Relaxed structures from a DFT study of CH3CH(CH3)CHC(CH3)CH3 adsorbed on Ru(10-15)

They can include metastable forms and reference structures, such as a clean host or a free molecule. Learned potentials proposed many of the starting structures, and made any amorphous part.

A slab (C7H14Ru80), relaxed in rev-vdW-DF2 with the first 40 atoms held:
101
Lattice="12.5651 0 0 -1.1695 10.7792 0 0 0 25" pbc="T T F"
Ru 6.883 0.747 6
Ru 6.591 3.442 6
Ru 6.299 6.136 6
Ru 6.006 8.831 6
Ru 0.308 0.034 6.134
Ru 0.016 2.728 6.134
Ru -0.276 5.423 6.134
Ru -0.569 8.118 6.134
Ru 4.544 1.856 6.803
Ru 4.252 4.551 6.803
Ru 3.96 7.246 6.803
Ru 3.667 9.941 6.803
Ru 10.535 1.143 6.937
Ru 10.242 3.838 6.937
Ru 9.95 6.533 6.937
Ru 9.657 9.227 6.937
Ru 2.498 0.271 7.607
Ru 2.205 2.966 7.607
Ru 1.913 5.661 7.607
Ru 1.621 8.355 7.607
Ru 8.196 2.252 7.741
Ru 7.903 4.947 7.741
Ru 7.611 7.642 7.741
Ru 7.318 10.337 7.741
Ru 0.159 1.381 8.411
Ru -0.134 4.075 8.411
Ru -0.426 6.77 8.411
Ru -0.718 9.465 8.411
Ru 6.149 0.667 8.544
Ru 5.857 3.362 8.544
Ru 5.564 6.057 8.544
Ru 5.272 8.752 8.544
Ru 10.385 2.49 9.214
Ru 10.092 5.185 9.214
Ru 9.8 7.88 9.214
Ru 9.508 10.574 9.214
Ru 3.81 1.777 9.348
Ru 3.518 4.471 9.348
Ru 3.225 7.166 9.348
Ru 2.933 9.861 9.348
Ru 8.346 0.906 10.012
Ru 8.054 3.601 10.017
Ru 7.764 6.298 10.012
Ru 7.473 8.993 10.008
Ru 1.765 0.191 10.11
Ru 1.47 2.885 10.108
Ru 1.182 5.584 10.112
Ru 0.893 8.275 10.114
Ru 6.001 2.014 10.795
Ru 5.699 4.719 10.789
Ru 5.419 7.403 10.79
Ru 5.123 10.103 10.793
Ru 11.969 1.297 10.931
Ru 11.674 3.993 10.933
Ru 11.386 6.689 10.933
Ru 11.093 9.384 10.934
Ru 3.931 0.422 11.649
Ru 3.618 3.115 11.603
Ru 9.625 2.408 11.744
Ru 9.335 5.103 11.738
Ru 3.349 5.8 11.653
Ru 9.044 7.797 11.746
Ru 3.052 8.511 11.662
Ru 8.752 10.494 11.743
Ru 1.571 1.529 12.319
Ru 1.287 4.226 12.317
Ru 0.99 6.925 12.327
Ru 0.705 9.618 12.326
Ru 7.547 0.823 12.472
Ru 7.282 3.523 12.457
Ru 6.981 6.234 12.463
Ru 6.677 8.912 12.467
Ru 11.886 2.651 13.078
Ru 11.594 5.348 13.079
Ru 11.304 8.042 13.079
Ru 11.011 10.738 13.078
Ru 4.745 7.345 13.224
Ru 4.451 10.021 13.229
Ru 5.288 1.914 13.255
Ru 5.01 4.641 13.296
H 2.406 4.365 14.822
H 7.67 3.709 14.924
H 3.354 1.971 15.016
H 5.769 2.463 15.125
C 5.001 3.316 15.083
C 5.692 4.571 15.344
H 7.687 5.452 15.305
C 7.194 4.497 15.544
C 3.686 2.8 15.681
C 2.514 3.781 15.754
H 1.578 3.222 15.899
H 4.022 5.89 15.908
H 5.648 6.611 16.021
C 5.067 5.684 16.166
H 7.423 4.251 16.601
H 2.616 4.485 16.592
H 4.738 1.395 16.997
C 3.967 2.179 17.059
H 5.106 5.446 17.248
H 3.051 1.723 17.466
H 4.312 2.946 17.771

A slab (C7H14Ru80), relaxed in rev-vdW-DF2 with the first 40 atoms held:
101
Lattice="12.5651 0 0 -1.1695 10.7792 0 0 0 25" pbc="T T F"
Ru 6.883 0.747 6
Ru 6.591 3.442 6
Ru 6.299 6.136 6
Ru 6.006 8.831 6
Ru 0.308 0.034 6.134
Ru 0.016 2.728 6.134
Ru -0.276 5.423 6.134
Ru -0.569 8.118 6.134
Ru 4.544 1.856 6.803
Ru 4.252 4.551 6.803
Ru 3.96 7.246 6.803
Ru 3.667 9.941 6.803
Ru 10.535 1.143 6.937
Ru 10.242 3.838 6.937
Ru 9.95 6.533 6.937
Ru 9.657 9.227 6.937
Ru 2.498 0.271 7.607
Ru 2.205 2.966 7.607
Ru 1.913 5.661 7.607
Ru 1.621 8.355 7.607
Ru 8.196 2.252 7.741
Ru 7.903 4.947 7.741
Ru 7.611 7.642 7.741
Ru 7.318 10.337 7.741
Ru 0.159 1.381 8.411
Ru -0.134 4.075 8.411
Ru -0.426 6.77 8.411
Ru -0.718 9.465 8.411
Ru 6.149 0.667 8.544
Ru 5.857 3.362 8.544
Ru 5.564 6.057 8.544
Ru 5.272 8.752 8.544
Ru 10.385 2.49 9.214
Ru 10.092 5.185 9.214
Ru 9.8 7.88 9.214
Ru 9.508 10.574 9.214
Ru 3.81 1.777 9.348
Ru 3.518 4.471 9.348
Ru 3.225 7.166 9.348
Ru 2.933 9.861 9.348
Ru 8.35 0.906 10.012
Ru 8.057 3.6 10.007
Ru 7.762 6.296 10.007
Ru 7.469 8.987 10.009
Ru 1.767 0.19 10.111
Ru 1.472 2.887 10.119
Ru 1.182 5.578 10.117
Ru 0.889 8.276 10.121
Ru 6.005 2.016 10.793
Ru 5.71 4.709 10.794
Ru 5.417 7.405 10.794
Ru 5.125 10.1 10.796
Ru 11.691 3.99 10.948
Ru 11.387 6.695 10.938
Ru 11.091 9.382 10.944
Ru 11.981 1.284 10.95
Ru 3.934 0.422 11.644
Ru 3.636 3.125 11.643
Ru 3.343 5.817 11.646
Ru 3.046 8.512 11.646
Ru 9.635 2.413 11.719
Ru 9.33 5.101 11.732
Ru 9.043 7.792 11.729
Ru 8.754 10.496 11.71
Ru 1.597 1.532 12.319
Ru 1.294 4.219 12.331
Ru 0.991 6.929 12.327
Ru 0.707 9.624 12.328
Ru 7.55 0.822 12.474
Ru 7.26 3.517 12.47
Ru 6.966 6.209 12.472
Ru 6.669 8.905 12.472
Ru 11.95 2.674 13.138
Ru 11.569 5.355 13.101
Ru 11.321 8.054 13.083
Ru 5.325 1.944 13.227
Ru 5.033 4.636 13.23
Ru 4.735 7.332 13.23
Ru 4.45 10.025 13.233
Ru 11.014 10.744 13.165
H 10.197 9.829 14.579
H 10.151 2.414 14.995
H -0.534 5.439 15.021
H 10.038 0.158 15.129
C 11.245 2.518 15.117
H 10.211 4.993 15.104
C 11.949 1.235 15.151
C 9.943 10.768 15.273
H 1.402 1.962 15.569
C 11.181 5.001 15.637
H 1.23 0.201 15.656
C 0.723 1.153 15.871
C 11.581 3.607 16.131
H 10.136 10.268 16.238
H 0.104 3.614 16.311
H 11.092 5.732 16.456
H 0.572 1.215 16.966
H 9.776 3.326 17.325
C 10.869 3.292 17.459
H 11.133 2.289 17.824
H 11.142 4.021 18.237

A slab (C7H14Ru80), relaxed in rev-vdW-DF2 with the first 40 atoms held:
101
Lattice="12.5651 0 0 -1.1695 10.7792 0 0 0 25" pbc="T T F"
Ru 6.883 0.747 6
Ru 6.591 3.442 6
Ru 6.299 6.136 6
Ru 6.006 8.831 6
Ru 0.308 0.034 6.134
Ru 0.016 2.728 6.134
Ru -0.276 5.423 6.134
Ru -0.569 8.118 6.134
Ru 4.544 1.856 6.803
Ru 4.252 4.551 6.803
Ru 3.96 7.246 6.803
Ru 3.667 9.941 6.803
Ru 10.535 1.143 6.937
Ru 10.242 3.838 6.937
Ru 9.95 6.533 6.937
Ru 9.657 9.227 6.937
Ru 2.498 0.271 7.607
Ru 2.205 2.966 7.607
Ru 1.913 5.661 7.607
Ru 1.621 8.355 7.607
Ru 8.196 2.252 7.741
Ru 7.903 4.947 7.741
Ru 7.611 7.642 7.741
Ru 7.318 10.337 7.741
Ru 0.159 1.381 8.411
Ru -0.134 4.075 8.411
Ru -0.426 6.77 8.411
Ru -0.718 9.465 8.411
Ru 6.149 0.667 8.544
Ru 5.857 3.362 8.544
Ru 5.564 6.057 8.544
Ru 5.272 8.752 8.544
Ru 10.385 2.49 9.214
Ru 10.092 5.185 9.214
Ru 9.8 7.88 9.214
Ru 9.508 10.574 9.214
Ru 3.81 1.777 9.348
Ru 3.518 4.471 9.348
Ru 3.225 7.166 9.348
Ru 2.933 9.861 9.348
Ru 8.346 0.902 10.001
Ru 8.053 3.602 10.005
Ru 7.762 6.299 10.007
Ru 7.472 8.991 10.009
Ru 1.77 0.189 10.116
Ru 1.474 2.886 10.119
Ru 1.184 5.577 10.121
Ru 0.89 8.274 10.114
Ru 6.004 2.015 10.792
Ru 5.709 4.71 10.793
Ru 5.419 7.406 10.793
Ru 5.127 10.1 10.794
Ru 11.969 1.312 10.949
Ru 11.689 3.988 10.938
Ru 11.386 6.691 10.945
Ru 11.09 9.38 10.944
Ru 3.933 0.423 11.643
Ru 3.639 3.122 11.646
Ru 3.339 5.817 11.65
Ru 3.049 8.51 11.646
Ru 9.621 2.413 11.716
Ru 9.331 5.101 11.718
Ru 9.04 7.797 11.744
Ru 8.755 10.5 11.735
Ru 1.615 1.519 12.315
Ru 1.31 4.239 12.319
Ru 0.99 6.924 12.326
Ru 0.708 9.608 12.314
Ru 7.551 0.819 12.467
Ru 7.255 3.52 12.469
Ru 6.965 6.209 12.47
Ru 6.674 8.905 12.471
Ru 11.908 2.67 13.147
Ru 11.58 5.345 13.1
Ru 11.303 8.052 13.091
Ru 11.021 10.721 13.094
Ru 5.33 1.941 13.229
Ru 5.03 4.637 13.23
Ru 4.737 7.332 13.23
Ru 4.447 10.026 13.231
H 2.281 1.283 14.628
H 9.08 2.397 14.899
H 9.955 4.779 14.934
H 12.488 0.313 15.144
H 11.776 5.08 15.134
C 11.148 2.96 15.178
H 10.133 1.023 15.274
C -0.064 2.51 15.263
C 10.888 4.43 15.416
C 9.956 2.086 15.492
H 0.685 3.292 15.454
C 1.914 1.02 15.64
C 0.397 1.15 15.754
H 1.084 10.775 15.851
H 2.404 1.709 16.349
H 10.787 4.661 16.495
H 9.684 2.186 16.561
C -0.038 0.876 17.204
H 11.437 0.864 17.316
H -0.812 10.687 17.546
H 0.367 1.661 17.863

A slab (C7H14Ru80), relaxed in rev-vdW-DF2 with the first 40 atoms held:
101
Lattice="12.5651 0 0 -1.1695 10.7792 0 0 0 25" pbc="T T F"
Ru 6.883 0.747 6
Ru 6.591 3.442 6
Ru 6.299 6.136 6
Ru 6.006 8.831 6
Ru 0.308 0.034 6.134
Ru 0.016 2.728 6.134
Ru -0.276 5.423 6.134
Ru -0.569 8.118 6.134
Ru 4.544 1.856 6.803
Ru 4.252 4.551 6.803
Ru 3.96 7.246 6.803
Ru 3.667 9.941 6.803
Ru 10.535 1.143 6.937
Ru 10.242 3.838 6.937
Ru 9.95 6.533 6.937
Ru 9.657 9.227 6.937
Ru 2.498 0.271 7.607
Ru 2.205 2.966 7.607
Ru 1.913 5.661 7.607
Ru 1.621 8.355 7.607
Ru 8.196 2.252 7.741
Ru 7.903 4.947 7.741
Ru 7.611 7.642 7.741
Ru 7.318 10.337 7.741
Ru 0.159 1.381 8.411
Ru -0.134 4.075 8.411
Ru -0.426 6.77 8.411
Ru -0.718 9.465 8.411
Ru 6.149 0.667 8.544
Ru 5.857 3.362 8.544
Ru 5.564 6.057 8.544
Ru 5.272 8.752 8.544
Ru 10.385 2.49 9.214
Ru 10.092 5.185 9.214
Ru 9.8 7.88 9.214
Ru 9.508 10.574 9.214
Ru 3.81 1.777 9.348
Ru 3.518 4.471 9.348
Ru 3.225 7.166 9.348
Ru 2.933 9.861 9.348
Ru 8.349 0.909 10.011
Ru 8.055 3.599 10.006
Ru 7.763 6.297 10.005
Ru 7.47 8.99 10.01
Ru 1.766 0.19 10.114
Ru 1.476 2.886 10.117
Ru 1.179 5.582 10.112
Ru 0.887 8.273 10.12
Ru 6.005 2.015 10.793
Ru 5.708 4.711 10.794
Ru 5.418 7.407 10.794
Ru 5.126 10.1 10.794
Ru 11.971 1.302 10.948
Ru 11.39 6.677 10.944
Ru 11.1 9.382 10.948
Ru 11.68 3.997 10.953
Ru 3.928 0.426 11.645
Ru 3.639 3.122 11.64
Ru 3.345 5.816 11.645
Ru 3.047 8.509 11.646
Ru 9.626 2.417 11.74
Ru 9.338 5.107 11.709
Ru 9.051 7.804 11.713
Ru 8.752 10.489 11.721
Ru 1.575 1.538 12.327
Ru 1.318 4.214 12.319
Ru 1.004 6.936 12.323
Ru 0.703 9.612 12.327
Ru 7.55 0.821 12.473
Ru 7.255 3.515 12.468
Ru 6.96 6.213 12.468
Ru 6.671 8.908 12.472
Ru 11.914 2.653 13.087
Ru 11.34 8.055 13.128
Ru 11.016 10.753 13.121
Ru 5.323 1.943 13.229
Ru 5.032 4.636 13.231
Ru 11.62 5.348 13.171
Ru 4.74 7.333 13.23
Ru 4.448 10.025 13.231
H 9.519 10.462 14.438
H 8.654 6.409 14.725
H -0.224 4.773 14.803
H 9.398 4.82 14.962
C 10.807 6.482 15.075
C 10.958 7.929 15.206
C 9.434 5.872 15.285
H 8.876 8.462 15.424
C 10.027 10.268 15.435
C 11.943 5.614 15.535
H 11.097 10.576 15.456
H -0.616 8.229 15.596
H 0.282 6.177 15.802
C 9.856 8.792 15.812
H 10.661 0.171 16.114
H 11.626 4.962 16.366
H 9.168 5.902 16.36
C 9.861 8.646 17.344
H 9.761 7.596 17.651
H 10.804 9.032 17.763
H 9.03 9.211 17.794

A slab (C7H14Ru80), relaxed in rev-vdW-DF2 with the first 40 atoms held:
101
Lattice="12.5651 0 0 -1.1695 10.7792 0 0 0 25" pbc="T T F"
Ru 6.883 0.747 6
Ru 6.591 3.442 6
Ru 6.299 6.136 6
Ru 6.006 8.831 6
Ru 0.308 0.034 6.134
Ru 0.016 2.728 6.134
Ru -0.276 5.423 6.134
Ru -0.569 8.118 6.134
Ru 4.544 1.856 6.803
Ru 4.252 4.551 6.803
Ru 3.96 7.246 6.803
Ru 3.667 9.941 6.803
Ru 10.535 1.143 6.937
Ru 10.242 3.838 6.937
Ru 9.95 6.533 6.937
Ru 9.657 9.227 6.937
Ru 2.498 0.271 7.607
Ru 2.205 2.966 7.607
Ru 1.913 5.661 7.607
Ru 1.621 8.355 7.607
Ru 8.196 2.252 7.741
Ru 7.903 4.947 7.741
Ru 7.611 7.642 7.741
Ru 7.318 10.337 7.741
Ru 0.159 1.381 8.411
Ru -0.134 4.075 8.411
Ru -0.426 6.77 8.411
Ru -0.718 9.465 8.411
Ru 6.149 0.667 8.544
Ru 5.857 3.362 8.544
Ru 5.564 6.057 8.544
Ru 5.272 8.752 8.544
Ru 10.385 2.49 9.214
Ru 10.092 5.185 9.214
Ru 9.8 7.88 9.214
Ru 9.508 10.574 9.214
Ru 3.81 1.777 9.348
Ru 3.518 4.471 9.348
Ru 3.225 7.166 9.348
Ru 2.933 9.861 9.348
Ru 8.348 0.908 10.008
Ru 8.058 3.601 10.011
Ru 7.763 6.294 10.009
Ru 7.469 8.99 10.007
Ru 1.765 0.188 10.12
Ru 1.474 2.885 10.115
Ru 1.183 5.584 10.115
Ru 0.886 8.277 10.111
Ru 6.004 2.015 10.794
Ru 5.71 4.71 10.794
Ru 5.417 7.406 10.795
Ru 5.123 10.1 10.794
Ru 11.97 1.287 10.949
Ru 11.675 4 10.938
Ru 11.388 6.687 10.941
Ru 11.097 9.386 10.945
Ru 3.924 0.425 11.648
Ru 3.637 3.124 11.643
Ru 3.346 5.813 11.643
Ru 3.051 8.512 11.646
Ru 9.633 2.405 11.74
Ru 9.333 5.11 11.745
Ru 9.04 7.801 11.715
Ru 8.759 10.497 11.713
Ru 1.575 1.53 12.327
Ru 1.288 4.232 12.321
Ru 1.007 6.92 12.32
Ru 0.718 9.623 12.326
Ru 7.547 0.823 12.47
Ru 7.259 3.515 12.472
Ru 6.965 6.212 12.471
Ru 6.669 8.902 12.47
Ru 11.881 2.683 13.084
Ru 11.617 5.33 13.082
Ru 11.316 8.031 13.14
Ru 5.321 1.94 13.229
Ru 5.032 4.636 13.232
Ru 4.739 7.33 13.23
Ru 4.449 10.028 13.231
Ru 11.057 10.768 13.156
H -0.735 7.379 14.765
H 9.542 8.829 14.853
H 8.323 10.71 14.861
C 10.553 9.248 14.973
C 10.486 10.689 15.212
H 10.18 1.517 15.271
H 0.834 9.275 15.41
C 10.252 0.436 15.477
C 11.491 8.217 15.56
H 1.165 0.469 15.727
H -0.044 1.749 15.922
C 0.129 0.665 16.026
H 9.809 6.913 16.081
C 0.277 8.652 16.123
H 0.888 7.761 16.33
H 9.995 0.278 16.543
C 10.722 7.314 16.542
H 11.351 6.47 16.864
H 0.023 0.422 17.102
H 0.15 9.204 17.065
H 10.438 7.897 17.432
